Relaxed surfaces of Hg4Se3S (Pmn21)

Miller indices refer to the conventional cell with roughly a = 8.8 Å, b = 7.6 Å, c = 7.2 Å. A slab's termination, or an adsorbate's site, needn't be the most stable one. Unless it was free, the lattice is the bulk crystal's, which may come from another functional.

A (110) slab (16 Hg, 4 S and 12 Se atoms), relaxed in RPBE:
32
Lattice="7.2702 0 0 0 11.7529 0 0 0 24.8483" pbc="T T F"
S 2.862 2.626 6.379
Hg 1.083 1.109 6.78
Hg 4.64 1.107 6.792
Se 6.497 11.243 7.176
Se 2.532 6.871 8.385
Se 6.16 4.079 8.901
Hg 0.054 6.441 9.149
Hg 3.63 4.707 9.397
Se 2.573 10.963 9.786
Hg 0.023 10.8 10.444
Hg 3.174 8.423 10.516
Se 6.081 8.382 10.573
Hg 6.981 3.334 11.373
Se 2.509 3.371 11.459
Hg 3.428 0.743 11.803
S 6.136 0.827 11.931
S 2.501 7.567 12.918
Hg 7.064 7.651 13.045
Se 6.144 5.024 13.389
Hg 3.346 5.061 13.476
Se 2.446 0.012 14.275
Hg 6.809 11.724 14.332
Hg 3.658 9.347 14.404
Se 6.209 9.185 15.062
Hg 7.265 3.688 15.451
Hg 3.689 1.953 15.699
Se 2.525 4.315 15.947
Se 6.167 1.523 16.463
Se 2.862 8.904 17.673
Hg 1.005 7.287 18.056
Hg 4.718 7.286 18.068
S 6.497 5.768 18.469

A (110) slab with C added as an adsorbate (1 C, 16 Hg, 4 S and 12 Se atoms), relaxed in RPBE with the first 22 atoms held:
33
Lattice="7.2702 0 0 0 11.7529 0 0 0 24.8483" pbc="T T F"
S 2.862 2.626 5.129
Hg 1.083 1.109 5.53
Hg 4.64 1.107 5.542
Se 6.497 11.243 5.926
Se 2.532 6.871 7.135
Se 6.16 4.079 7.651
Hg 0.054 6.441 7.899
Hg 3.63 4.707 8.147
Se 2.573 10.963 8.536
Hg 0.023 10.8 9.194
Hg 3.174 8.423 9.266
Se 6.081 8.382 9.323
Hg 6.981 3.334 10.123
Se 2.509 3.371 10.209
Hg 3.428 0.743 10.553
S 6.136 0.827 10.681
S 2.501 7.567 11.668
Hg 7.064 7.651 11.795
Se 6.144 5.024 12.139
Hg 3.346 5.061 12.226
Se 2.446 0.012 13.025
Hg 6.809 11.724 13.082
Hg 3.739 9.404 12.993
Se 6.202 9.179 13.821
Hg 7.251 3.706 14.228
Hg 3.7 1.972 14.454
Se 2.523 4.324 14.696
Se 6.171 1.514 15.21
S 6.512 5.306 17.289
Hg 1.108 6.748 17.544
Hg 4.646 6.75 17.532
C 2.877 7.879 17.773
Se 2.876 9.616 18.159

A (110) slab with C added as an adsorbate (1 C, 16 Hg, 4 S and 12 Se atoms), relaxed in RPBE with the first 22 atoms held:
33
Lattice="7.2702 0 0 0 11.7529 0 0 0 24.8483" pbc="T T F"
S 2.862 2.626 5.129
Hg 1.083 1.109 5.53
Hg 4.64 1.107 5.542
Se 6.497 11.243 5.926
Se 2.532 6.871 7.135
Se 6.16 4.079 7.651
Hg 0.054 6.441 7.899
Hg 3.63 4.707 8.147
Se 2.573 10.963 8.536
Hg 0.023 10.8 9.194
Hg 3.174 8.423 9.266
Se 6.081 8.382 9.323
Hg 6.981 3.334 10.123
Se 2.509 3.371 10.209
Hg 3.428 0.743 10.553
S 6.136 0.827 10.681
S 2.501 7.567 11.668
Hg 7.064 7.651 11.795
Se 6.144 5.024 12.139
Hg 3.346 5.061 12.226
Se 2.446 0.012 13.025
Hg 6.809 11.724 13.082
Hg 3.636 9.318 13.211
Se 6.211 9.18 13.817
Hg 0.035 3.642 14.142
Hg 3.672 1.957 14.44
Se 2.524 4.33 14.704
Se 6.157 1.537 15.208
Se 2.812 9.187 16.299
Hg 0.919 7.7 17.02
Hg 4.696 7.712 17.061
C 6.443 6.639 17.667
S 6.452 5.263 18.517

A (110) slab with O added as an adsorbate (16 Hg, 1 O, 4 S and 12 Se atoms), relaxed in RPBE with the first 22 atoms held:
33
Lattice="7.2702 0 0 0 11.7529 0 0 0 24.8483" pbc="T T F"
S 2.862 2.626 5.129
Hg 1.083 1.109 5.53
Hg 4.64 1.107 5.542
Se 6.497 11.243 5.926
Se 2.532 6.871 7.135
Se 6.16 4.079 7.651
Hg 0.054 6.441 7.899
Hg 3.63 4.707 8.147
Se 2.573 10.963 8.536
Hg 0.023 10.8 9.194
Hg 3.174 8.423 9.266
Se 6.081 8.382 9.323
Hg 6.981 3.334 10.123
Se 2.509 3.371 10.209
Hg 3.428 0.743 10.553
S 6.136 0.827 10.681
S 2.501 7.567 11.668
Hg 7.064 7.651 11.795
Se 6.144 5.024 12.139
Hg 3.346 5.061 12.226
Se 2.446 0.012 13.025
Hg 6.809 11.724 13.082
Hg 3.68 9.371 13.097
Se 6.2 9.172 13.822
Hg 0.013 3.667 14.192
Hg 3.684 1.987 14.45
Se 2.518 4.341 14.703
Se 6.158 1.514 15.199
Se 2.768 9.375 16.524
O 6.376 4.991 16.954
Hg 0.896 7.816 17.173
Hg 4.645 7.831 17.196
S 6.402 6.181 17.896

A (110) slab with O added as an adsorbate (16 Hg, 1 O, 4 S and 12 Se atoms), relaxed in RPBE with the first 22 atoms held:
33
Lattice="7.2702 0 0 0 11.7529 0 0 0 24.8483" pbc="T T F"
S 2.862 2.626 5.129
Hg 1.083 1.109 5.53
Hg 4.64 1.107 5.542
Se 6.497 11.243 5.926
Se 2.532 6.871 7.135
Se 6.16 4.079 7.651
Hg 0.054 6.441 7.899
Hg 3.63 4.707 8.147
Se 2.573 10.963 8.536
Hg 0.023 10.8 9.194
Hg 3.174 8.423 9.266
Se 6.081 8.382 9.323
Hg 6.981 3.334 10.123
Se 2.509 3.371 10.209
Hg 3.428 0.743 10.553
S 6.136 0.827 10.681
S 2.501 7.567 11.668
Hg 7.064 7.651 11.795
Se 6.144 5.024 12.139
Hg 3.346 5.061 12.226
Se 2.446 0.012 13.025
Hg 6.809 11.724 13.082
Hg 3.621 9.315 13.233
Se 6.21 9.174 13.817
Hg 0.029 3.632 14.14
Hg 3.676 1.953 14.443
Se 2.519 4.325 14.7
Se 6.158 1.529 15.211
Se 2.832 9.228 16.285
Hg 0.94 7.635 16.858
Hg 4.707 7.637 16.918
S 6.466 5.97 17.578
O 6.504 5.79 19.077

A (110) slab with CO added as an adsorbate (1 C, 16 Hg, 1 O, 4 S and 12 Se atoms), relaxed in RPBE with the first 22 atoms held:
34
Lattice="7.2702 0 0 0 11.7529 0 0 0 24.8483" pbc="T T F"
S 2.862 2.626 5.129
Hg 1.083 1.109 5.53
Hg 4.64 1.107 5.542
Se 6.497 11.243 5.926
Se 2.532 6.871 7.135
Se 6.16 4.079 7.651
Hg 0.054 6.441 7.899
Hg 3.63 4.707 8.147
Se 2.573 10.963 8.536
Hg 0.023 10.8 9.194
Hg 3.174 8.423 9.266
Se 6.081 8.382 9.323
Hg 6.981 3.334 10.123
Se 2.509 3.371 10.209
Hg 3.428 0.743 10.553
S 6.136 0.827 10.681
S 2.501 7.567 11.668
Hg 7.064 7.651 11.795
Se 6.144 5.024 12.139
Hg 3.346 5.061 12.226
Se 2.446 0.012 13.025
Hg 6.809 11.724 13.082
Hg 3.66 9.35 13.147
Se 6.207 9.184 13.813
Hg 7.265 3.685 14.198
Hg 3.684 1.953 14.459
Se 2.524 4.318 14.695
Se 6.165 1.524 15.213
Se 2.853 8.879 16.415
Hg 0.996 7.264 16.805
Hg 4.71 7.263 16.818
S 6.489 5.749 17.233
C 2.108 1.057 18.379
O 1.598 0.783 19.361

A (110) slab with H added as an adsorbate (1 H, 16 Hg, 4 S and 12 Se atoms), relaxed in RPBE with the first 22 atoms held:
33
Lattice="7.2702 0 0 0 11.7529 0 0 0 24.8483" pbc="T T F"
S 2.862 2.626 5.129
Hg 1.083 1.109 5.53
Hg 4.64 1.107 5.542
Se 6.497 11.243 5.926
Se 2.532 6.871 7.135
Se 6.16 4.079 7.651
Hg 0.054 6.441 7.899
Hg 3.63 4.707 8.147
Se 2.573 10.963 8.536
Hg 0.023 10.8 9.194
Hg 3.174 8.423 9.266
Se 6.081 8.382 9.323
Hg 6.981 3.334 10.123
Se 2.509 3.371 10.209
Hg 3.428 0.743 10.553
S 6.136 0.827 10.681
S 2.501 7.567 11.668
Hg 7.064 7.651 11.795
Se 6.144 5.024 12.139
Hg 3.346 5.061 12.226
Se 2.446 0.012 13.025
Hg 6.809 11.724 13.082
Hg 3.744 9.364 13.011
Se 6.208 9.186 13.854
Hg 6.926 3.594 14.137
Hg 3.814 1.527 14.694
Se 2.45 4.064 14.684
Se 6.322 1.453 15.435
Hg 2.737 5.776 16.523
Se 2.917 7.525 18.307
Hg 4.865 6.512 19.463
H 0.347 6.306 19.958
S 6.694 5.562 20.621

A (110) slab with H added as an adsorbate (1 H, 16 Hg, 4 S and 12 Se atoms), relaxed in RPBE with the first 22 atoms held:
33
Lattice="7.2702 0 0 0 11.7529 0 0 0 24.8483" pbc="T T F"
S 2.862 2.626 5.129
Hg 1.083 1.109 5.53
Hg 4.64 1.107 5.542
Se 6.497 11.243 5.926
Se 2.532 6.871 7.135
Se 6.16 4.079 7.651
Hg 0.054 6.441 7.899
Hg 3.63 4.707 8.147
Se 2.573 10.963 8.536
Hg 0.023 10.8 9.194
Hg 3.174 8.423 9.266
Se 6.081 8.382 9.323
Hg 6.981 3.334 10.123
Se 2.509 3.371 10.209
Hg 3.428 0.743 10.553
S 6.136 0.827 10.681
S 2.501 7.567 11.668
Hg 7.064 7.651 11.795
Se 6.144 5.024 12.139
Hg 3.346 5.061 12.226
Se 2.446 0.012 13.025
Hg 6.809 11.724 13.082
Hg 3.787 9.272 13.051
Se 6.251 9.223 13.894
Hg 0.201 4.464 14.321
Hg 3.149 2.033 14.428
Se 6.072 1.933 14.885
Se 2.736 4.527 14.954
H 6.398 1.26 16.17
S 6.624 5.611 17.162
Hg 4.815 7.142 17.431
Hg 1.149 7.147 17.48
Se 2.986 8.78 17.827

A (110) slab with N added as an adsorbate (16 Hg, 1 N, 4 S and 12 Se atoms), relaxed in RPBE with the first 22 atoms held:
33
Lattice="7.2702 0 0 0 11.7529 0 0 0 24.8483" pbc="T T F"
S 2.862 2.626 5.129
Hg 1.083 1.109 5.53
Hg 4.64 1.107 5.542
Se 6.497 11.243 5.926
Se 2.532 6.871 7.135
Se 6.16 4.079 7.651
Hg 0.054 6.441 7.899
Hg 3.63 4.707 8.147
Se 2.573 10.963 8.536
Hg 0.023 10.8 9.194
Hg 3.174 8.423 9.266
Se 6.081 8.382 9.323
Hg 6.981 3.334 10.123
Se 2.509 3.371 10.209
Hg 3.428 0.743 10.553
S 6.136 0.827 10.681
S 2.501 7.567 11.668
Hg 7.064 7.651 11.795
Se 6.144 5.024 12.139
Hg 3.346 5.061 12.226
Se 2.446 0.012 13.025
Hg 6.809 11.724 13.082
Hg 3.608 9.33 13.212
Se 6.181 9.164 13.826
Hg 7.257 3.724 14.258
Hg 3.699 1.952 14.442
Se 2.551 4.32 14.693
Se 6.172 1.513 15.213
Hg 0.692 7.342 16.144
Se 2.384 9.18 16.189
N 6.835 5.585 16.394
Hg 4.025 7.396 16.962
S 5.56 5.51 17.356

A (110) slab with N added as an adsorbate (16 Hg, 1 N, 4 S and 12 Se atoms), relaxed in RPBE with the first 22 atoms held:
33
Lattice="7.2702 0 0 0 11.7529 0 0 0 24.8483" pbc="T T F"
S 2.862 2.626 5.129
Hg 1.083 1.109 5.53
Hg 4.64 1.107 5.542
Se 6.497 11.243 5.926
Se 2.532 6.871 7.135
Se 6.16 4.079 7.651
Hg 0.054 6.441 7.899
Hg 3.63 4.707 8.147
Se 2.573 10.963 8.536
Hg 0.023 10.8 9.194
Hg 3.174 8.423 9.266
Se 6.081 8.382 9.323
Hg 6.981 3.334 10.123
Se 2.509 3.371 10.209
Hg 3.428 0.743 10.553
S 6.136 0.827 10.681
S 2.501 7.567 11.668
Hg 7.064 7.651 11.795
Se 6.144 5.024 12.139
Hg 3.346 5.061 12.226
Se 2.446 0.012 13.025
Hg 6.809 11.724 13.082
Hg 3.669 9.388 13.068
Se 6.184 9.167 13.827
Hg 7.194 3.794 14.356
Hg 3.679 1.991 14.461
Se 2.531 4.345 14.692
Se 6.141 1.473 15.204
Se 2.646 9.235 16.591
Hg 0.751 7.649 16.709
Hg 4.52 7.624 16.75
S 6.291 4.836 16.912
N 6.28 6.473 16.904

A (110) slab with N added as an adsorbate (16 Hg, 1 N, 4 S and 12 Se atoms), relaxed in RPBE with the first 22 atoms held:
33
Lattice="7.2702 0 0 0 11.7529 0 0 0 24.8483" pbc="T T F"
S 2.862 2.626 5.129
Hg 1.083 1.109 5.53
Hg 4.64 1.107 5.542
Se 6.497 11.243 5.926
Se 2.532 6.871 7.135
Se 6.16 4.079 7.651
Hg 0.054 6.441 7.899
Hg 3.63 4.707 8.147
Se 2.573 10.963 8.536
Hg 0.023 10.8 9.194
Hg 3.174 8.423 9.266
Se 6.081 8.382 9.323
Hg 6.981 3.334 10.123
Se 2.509 3.371 10.209
Hg 3.428 0.743 10.553
S 6.136 0.827 10.681
S 2.501 7.567 11.668
Hg 7.064 7.651 11.795
Se 6.144 5.024 12.139
Hg 3.346 5.061 12.226
Se 2.446 0.012 13.025
Hg 6.809 11.724 13.082
Hg 3.587 9.294 13.263
Se 6.205 9.183 13.807
Hg 0.035 3.642 14.161
Hg 3.663 1.973 14.439
Se 2.52 4.344 14.707
Se 6.147 1.532 15.199
Se 2.965 9.23 16.233
Hg 0.79 8.064 17.019
Hg 5.175 8.088 16.983
N 6.616 4.695 18.258
S 6.607 6.136 18.686

A (110) slab with Hg4S2Se2 beyond the crystal's formula (20 Hg, 6 S and 14 Se atoms), relaxed in r2SCAN+rVV10:
40
Lattice="7.0347 0 0 0 11.3697 0 0 0 27.2908" pbc="T T F"
Se 2.582 10.183 6.986
Hg 0.721 8.664 7.5
Hg 4.277 8.485 7.552
S 6.097 6.992 7.675
S 2.601 2.565 8.346
Se 6.037 11.196 8.854
Hg 0.317 2.027 8.991
Hg 3.493 0.447 9.299
Se 2.559 6.634 9.626
Hg 3.247 4.161 10.213
Hg 0.01 6.293 10.234
Se 5.984 3.908 10.34
Hg 6.888 10.583 11.294
Se 2.528 10.523 11.36
Hg 3.316 7.92 11.761
Se 6.008 8.101 11.825
Se 2.513 3.311 12.644
Hg 6.864 3.157 12.743
Hg 3.472 0.879 13.15
S 6.041 0.767 13.181
Hg 6.989 7.245 14.141
S 2.523 7.357 14.11
Hg 3.347 4.967 14.548
Se 6.03 4.813 14.647
Se 2.49 0.023 15.466
Hg 6.833 0.204 15.529
Se 6.045 8.971 15.931
Hg 3.37 8.91 15.996
Se 2.466 4.216 16.951
Hg 3.528 1.831 17.057
Hg 6.764 3.963 17.078
Se 6.076 1.49 17.665
Hg 7.011 7.677 17.992
Hg 3.835 6.097 18.3
Se 2.52 8.298 18.436
S 6.119 5.559 18.944
S 2.579 1.132 19.615
Hg 0.76 11.009 19.739
Hg 4.238 10.829 19.79
Se 6.099 9.311 20.304

A (110) slab (16 Hg, 4 S and 12 Se atoms), relaxed in r2SCAN+rVV10:
32
Lattice="7.0347 0 0 0 11.3697 0 0 0 24.4031" pbc="T T F"
Se 2.623 10.548 6.907
Se 6.137 8.044 7.386
Hg 0.224 10.343 7.839
Se 2.669 3.458 8.142
Hg 3.729 8.571 8.179
Hg 3.484 1.009 8.57
Hg 0.362 2.797 8.961
S 6.04 0.756 9.121
Hg 0.13 7.214 9.643
S 2.641 7.255 9.995
Se 6.106 4.806 10.208
Hg 3.393 4.716 10.323
Se 2.574 0.006 11.06
Hg 6.976 11.312 11.565
Se 6.104 8.824 11.651
Hg 3.408 8.945 11.826
Hg 6.925 4.057 12.578
Hg 3.459 1.69 12.838
Se 2.587 4.179 12.753
Se 6.091 1.627 13.343
Hg 6.911 8.286 14.08
Se 2.589 8.196 14.195
S 6.158 5.747 14.408
Hg 3.648 5.789 14.76
S 2.522 0.877 15.282
Hg 3.879 10.206 15.442
Hg 7.001 0.624 15.833
Hg 0.211 4.431 16.224
Se 6.187 9.544 16.261
Hg 3.741 2.66 16.565
Se 2.619 4.958 17.017
Se 6.14 2.454 17.496

A (110) slab with Hg4Se4 beyond the crystal's formula (44 Hg, 10 S and 34 Se atoms), relaxed in r2SCAN+rVV10:
88
Lattice="7.0347 0 0 0 22.7395 0 0 0 30.1492" pbc="T T F"
S 2.597 2.907 7.154
Hg 0.789 1.459 7.547
Hg 4.253 1.288 7.572
Se 6.114 22.426 7.673
Se 2.671 6.719 8.341
Se 2.625 18.023 8.319
Se 6.051 3.937 8.83
Se 6.086 15.153 8.875
Hg 0.271 6.184 9.046
Hg 0.259 17.401 9.067
Hg 3.47 4.506 9.388
Hg 3.698 15.982 9.439
Se 2.636 10.663 9.624
Se 2.611 21.968 9.618
Se 6.026 8.169 10.327
Se 6.046 19.417 10.357
Hg 3.301 19.525 10.422
Hg 0.102 21.829 10.36
Hg 3.247 8.227 10.454
Hg 0.287 10.466 10.597
Hg 6.921 3.131 11.17
Hg 6.904 14.555 11.31
Se 2.559 3.209 11.44
Se 2.566 14.574 11.354
Hg 3.583 0.697 11.521
Hg 3.594 12.056 11.586
S 6.102 0.797 11.888
S 6.109 12.169 11.963
Hg 6.973 7.257 12.636
S 2.536 7.348 12.727
Hg 7.024 18.621 12.689
S 2.564 18.684 12.707
Se 6.088 4.815 13.144
Hg 3.433 5.017 13.242
Se 6.065 16.203 13.238
Hg 3.379 16.294 13.208
Se 2.552 0.004 13.949
Se 2.549 11.366 14.013
Hg 6.93 0.036 14.258
Hg 6.922 11.379 14.336
Hg 3.411 20.303 14.524
Hg 3.394 8.916 14.594
Se 6.07 8.872 14.566
Se 6.08 20.272 14.558
Se 2.552 4.13 15.583
Hg 6.911 4.086 15.555
Hg 6.928 15.439 15.625
Se 2.562 15.47 15.591
Hg 3.405 1.623 15.813
Hg 3.413 12.967 15.891
Se 6.066 1.636 16.136
Se 6.069 12.998 16.2
Hg 6.951 7.985 16.907
Hg 6.896 19.447 16.941
Se 2.548 19.539 16.911
Se 2.571 8.188 17.005
S 6.053 5.654 17.422
S 6.081 17.058 17.442
Hg 3.456 5.746 17.513
Hg 3.506 17.121 17.461
S 2.591 0.834 18.186
S 2.585 12.206 18.261
Hg 0.076 0.947 18.563
Hg 0.065 12.306 18.628
Se 6.077 9.794 18.709
Hg 3.386 21.187 18.839
Se 6.083 21.167 18.795
Hg 3.404 9.871 18.979
Hg 3.804 2.536 19.552
Hg 6.764 4.776 19.696
Hg 6.819 16.217 19.727
Se 2.509 4.833 19.822
Hg 3.619 13.912 19.789
Se 2.528 16.324 19.792
Se 6.153 2.339 20.525
Se 6.128 13.773 20.531
Hg 0.181 19.76 20.71
Hg 6.987 8.496 20.762
Hg 3.788 6.819 21.103
Hg 3.777 18.341 21.082
Se 2.533 9.066 21.32
Se 2.569 20.588 21.274
Se 6.188 6.283 21.808
Se 6.143 17.719 21.83
Se 2.596 13.315 22.476
Hg 4.306 11.544 22.602
Hg 0.736 11.714 22.577
S 6.114 10.095 22.996

A (110) slab with Hg6S3Se beyond the crystal's formula (42 Hg, 12 S and 28 Se atoms), relaxed in r2SCAN+rVV10:
82
Lattice="11.3697 0 0 0 14.0694 0 0 0 29.0304" pbc="T T F"
Hg 3.363 1.514 7.721
Se 10.176 4.502 7.845
Se 10.152 11.58 7.877
Hg 8.452 2.836 8.419
Hg 8.678 6.375 8.38
Hg 8.615 13.425 8.407
Hg 8.483 9.861 8.458
S 6.943 1.028 8.566
S 7.009 8.029 8.585
S 2.595 4.525 9.193
S 2.594 11.512 9.167
Hg 1.786 13.741 9.577
Se 11.292 7.995 9.693
Se 11.117 1.132 9.788
Hg 2.268 6.822 9.99
Hg 0.491 10.517 10.109
Hg 0.483 3.692 10.156
Se 6.609 4.54 10.507
Se 6.625 11.604 10.487
Hg 4.185 3.603 10.991
Hg 6.285 7.069 11.148
Hg 6.29 0.101 11.156
Se 3.832 0.976 11.223
Hg 4.129 11.105 11.15
Se 3.97 8.265 11.322
Hg 10.601 7.233 12.13
Hg 10.673 0.179 12.24
Se 10.519 4.557 12.225
Se 10.582 11.582 12.163
Hg 7.921 3.722 12.608
Hg 7.98 10.829 12.573
Se 8.139 1.053 12.727
Se 8.136 8.133 12.693
Se 3.313 4.552 13.426
Se 3.259 11.67 13.559
Hg 3.219 0.332 13.716
Hg 3.173 7.212 13.668
Hg 0.886 3.66 14.035
Hg 0.841 10.598 14.018
S 0.783 1.078 14.112
S 0.777 8.048 14.058
S 7.389 11.619 14.934
Hg 7.193 0.122 15.039
S 7.378 4.548 14.966
Hg 7.308 7.108 15
Hg 5.044 10.672 15.235
Hg 4.961 3.783 15.336
Se 4.855 8.046 15.549
Se 4.819 1.103 15.642
Se 11.366 11.627 16.322
Hg 0.188 0.234 16.44
Se 0.002 4.594 16.354
Hg 0.203 7.275 16.421
Se 8.961 1.031 16.83
Se 8.978 8.094 16.816
Hg 8.884 3.699 16.901
Hg 8.858 10.767 16.879
Se 4.254 11.624 17.669
Se 4.191 4.676 17.755
Hg 1.84 3.554 17.916
Hg 1.853 10.627 17.872
Hg 3.986 7.422 18.031
Hg 3.956 0.199 18.087
Se 1.497 8.087 18.535
Se 1.5 1.021 18.56
Hg 7.685 0.08 18.917
Hg 7.69 7.136 18.878
Hg 6.009 3.311 19.101
Se 8.265 4.575 19.322
Hg 6.016 10.37 19.274
Se 8.3 11.603 19.319
S 5.58 1.02 19.858
S 5.591 8.031 19.873
S 1.121 4.522 20.47
S 1.178 11.581 20.452
Hg 11.015 6.353 20.603
Hg 10.878 9.914 20.64
Hg 11.042 13.392 20.609
Hg 10.815 2.87 20.664
Se 9.328 0.991 21.211
Se 9.344 8.07 21.175
Hg 4.692 12.138 21.338

A (110) slab with Hg6S3Se beyond the crystal's formula (42 Hg, 12 S and 28 Se atoms), relaxed in r2SCAN+rVV10:
82
Lattice="11.3697 0 0 0 14.0694 0 0 0 29.9496" pbc="T T F"
Hg 10.519 11.634 7.8
Se 3.627 11.553 8.295
Se 3.658 4.507 8.366
Hg 1.887 9.876 8.794
Hg 2.086 13.398 8.802
Hg 1.956 2.818 8.942
Hg 2.137 6.378 8.85
S 0.448 1.007 9.046
S 0.437 8.023 8.959
S 7.447 11.554 9.624
S 7.453 4.454 9.725
Se 4.787 0.926 10.132
Hg 6.538 6.62 10.12
Se 4.609 8.198 10.173
Hg 7.162 13.856 10.416
Hg 5.327 3.425 10.622
Hg 5.32 10.785 10.619
Se 0.135 4.569 10.974
Se 0.138 11.583 11.069
Hg 9.058 10.677 11.419
Se 8.696 8.036 11.534
Hg 11.138 0.059 11.628
Hg 11.154 7.164 11.556
Hg 9.03 4.075 11.694
Se 8.819 1.235 11.78
Hg 4.094 0.182 12.569
Hg 4.103 7.223 12.612
Se 4.072 4.553 12.658
Se 3.989 11.585 12.695
Hg 1.459 3.811 13.084
Se 1.644 1.11 13.153
Se 1.61 8.101 13.162
Hg 1.379 10.78 13.208
Se 8.188 11.567 13.891
Hg 8.108 7.451 14.03
Hg 8.019 0.141 14.123
Se 8.153 4.69 14.081
S 5.652 8.148 14.441
S 5.637 1.012 14.506
Hg 5.768 3.557 14.458
Hg 5.735 10.747 14.518
S 0.874 4.599 15.433
Hg 0.855 0.102 15.472
Hg 0.693 7.181 15.489
S 0.87 11.606 15.531
Hg 9.814 10.805 15.837
Se 9.756 1.102 15.897
Hg 9.844 3.815 15.924
Se 9.662 8.12 16.048
Hg 5.158 7.243 16.726
Se 4.916 4.571 16.78
Se 4.87 11.668 16.836
Hg 5.055 0.308 16.887
Se 2.522 8.036 17.236
Se 2.461 1.069 17.34
Hg 2.402 3.758 17.308
Hg 2.433 10.687 17.409
Se 9.036 11.785 18.209
Hg 8.874 0.558 18.302
Hg 6.753 3.654 18.389
Se 9.214 4.51 18.406
Hg 6.727 10.58 18.357
Hg 8.826 7.144 18.494
Se 6.37 8.035 18.887
Se 6.394 1.06 18.989
Hg 1.193 7.263 19.327
Hg 1.2 13.973 19.352
Hg 10.736 10.34 19.531
Hg 11.35 3.104 19.843
Se 1.911 4.679 19.765
Se 1.733 11.474 19.839
S 10.45 0.935 20.265
S 10.427 8.032 20.3
S 6.068 11.546 20.939
S 6.085 4.513 20.981
Hg 4.572 13.366 21.034
Hg 4.397 2.858 21.101
Hg 4.624 6.357 21.15
Hg 4.42 9.875 21.174
Se 2.875 0.992 21.604
Se 2.877 8.026 21.658
Hg 7.371 8.119 22.147

A (110) slab with Hg4Se4 beyond the crystal's formula (20 Hg, 4 S and 16 Se atoms), relaxed in r2SCAN+rVV10:
40
Lattice="7.0347 0 0 0 11.3697 0 0 0 27.3864" pbc="T T F"
Se 2.681 1.794 6.977
Se 6.134 10.349 7.48
Hg 0.293 1.236 7.712
Hg 3.729 11.114 8.092
Se 2.68 5.753 8.216
Se 6.079 3.283 8.947
Hg 3.309 3.336 9.076
Hg 0.335 5.587 9.207
Hg 6.974 9.676 9.875
Se 2.625 9.681 9.99
Hg 3.66 7.158 10.152
S 6.165 7.301 10.559
Hg 0.003 2.394 11.26
S 2.593 2.441 11.341
Hg 3.435 0.065 11.828
Se 6.119 11.336 11.811
Se 2.603 6.481 12.589
Hg 6.982 6.515 12.943
Hg 3.447 4.035 13.182
Se 6.121 4.013 13.183
Se 2.604 10.603 14.204
Hg 6.964 10.581 14.204
Hg 3.465 8.1 14.443
Se 6.12 8.134 14.798
Hg 6.952 3.18 15.558
Se 2.601 3.279 15.575
S 6.11 0.805 16.045
Hg 3.52 0.852 16.126
S 2.647 7.314 16.828
Hg 0.143 7.457 17.234
Se 6.142 4.934 17.396
Hg 3.456 4.94 17.511
Hg 3.852 9.028 18.179
Hg 6.826 11.28 18.31
Se 2.562 11.332 18.439
Se 6.198 8.863 19.17
Hg 0.212 3.501 19.295
Hg 3.811 2.009 19.674
Se 2.617 4.267 19.907
Se 6.199 1.451 20.409

A (110) slab with Hg6S2Se2 beyond the crystal's formula (22 Hg, 6 S and 14 Se atoms), relaxed in r2SCAN+rVV10:
42
Lattice="7.0347 0 0 0 11.3697 0 0 0 29.0304" pbc="T T F"
Hg 5.41 3.524 7.745
Se 2.446 10.183 7.832
Hg 4.139 8.496 8.434
Hg 0.586 8.678 8.396
S 5.96 7.004 8.597
S 2.411 2.545 9.128
Se 5.939 11.275 9.724
Hg 0.086 2.246 9.9
Hg 3.379 0.466 10.117
Se 2.419 6.674 10.481
Hg 3.269 4.22 10.791
Hg 6.936 6.284 11.162
Se 5.852 3.939 11.487
Se 2.416 10.579 12.206
Hg 6.774 10.679 12.151
Hg 3.256 8.019 12.58
Se 5.927 8.16 12.709
Se 2.405 3.286 13.325
Hg 3.377 0.919 14.036
Hg 6.874 3.141 13.965
S 5.941 0.769 14.115
S 2.423 7.355 14.916
Hg 6.895 7.205 14.994
Hg 3.357 4.983 15.066
Se 5.922 4.838 15.706
Se 2.409 11.333 16.322
Hg 6.774 0.105 16.45
Se 5.933 8.915 16.824
Hg 3.256 8.815 16.88
Se 2.334 4.185 17.544
Hg 3.418 1.84 17.868
Hg 6.787 3.904 18.239
Se 5.936 1.45 18.549
Hg 6.896 7.658 18.913
Hg 3.603 5.878 19.131
Se 2.422 8.219 19.307
S 5.928 5.579 19.902
S 2.442 1.12 20.433
Hg 4.103 10.816 20.635
Hg 0.622 10.998 20.596
Se 5.964 9.31 21.198
Hg 1.892 4.6 21.286

A (110) slab with Hg6S2Se2 beyond the crystal's formula (22 Hg, 6 S and 14 Se atoms), relaxed in r2SCAN+rVV10:
42
Lattice="7.0347 0 0 0 11.3697 0 0 0 29.9496" pbc="T T F"
Hg 2.389 10.488 7.814
Se 2.473 3.599 8.303
Hg 4.142 1.856 8.826
Hg 0.616 2.06 8.775
S 5.989 0.389 8.966
S 2.477 7.409 9.662
Se 5.937 4.675 10.09
Hg 0.172 6.908 10.309
Hg 3.406 5.272 10.579
Se 2.445 0.164 11.077
Hg 3.11 9.029 11.499
Hg 6.907 11.139 11.557
Se 5.852 8.758 11.673
Hg 6.776 4.06 12.528
Se 2.411 4.034 12.668
Se 5.891 1.602 13.144
Hg 3.19 1.456 13.219
Se 2.398 8.191 13.965
Hg 6.758 8.03 14.096
S 5.91 5.628 14.411
Hg 3.335 5.75 14.479
Hg 6.853 0.761 15.47
S 2.392 0.883 15.539
Hg 3.241 9.851 15.854
Se 5.915 9.69 15.984
Hg 6.707 5.055 16.731
Se 2.373 4.909 16.806
Se 5.928 2.477 17.281
Hg 3.259 2.451 17.422
Se 2.334 9.123 18.276
Hg 3.39 6.742 18.393
Hg 6.627 8.851 18.45
Se 5.963 6.347 18.873
Hg 6.923 1.239 19.37
Hg 3.689 10.972 19.641
Se 2.42 1.836 19.86
S 5.995 10.471 20.288
S 2.472 6.122 20.983
Hg 0.625 4.655 21.124
Hg 4.133 4.451 21.175
Se 5.99 2.912 21.647
Hg 5.906 7.392 22.136
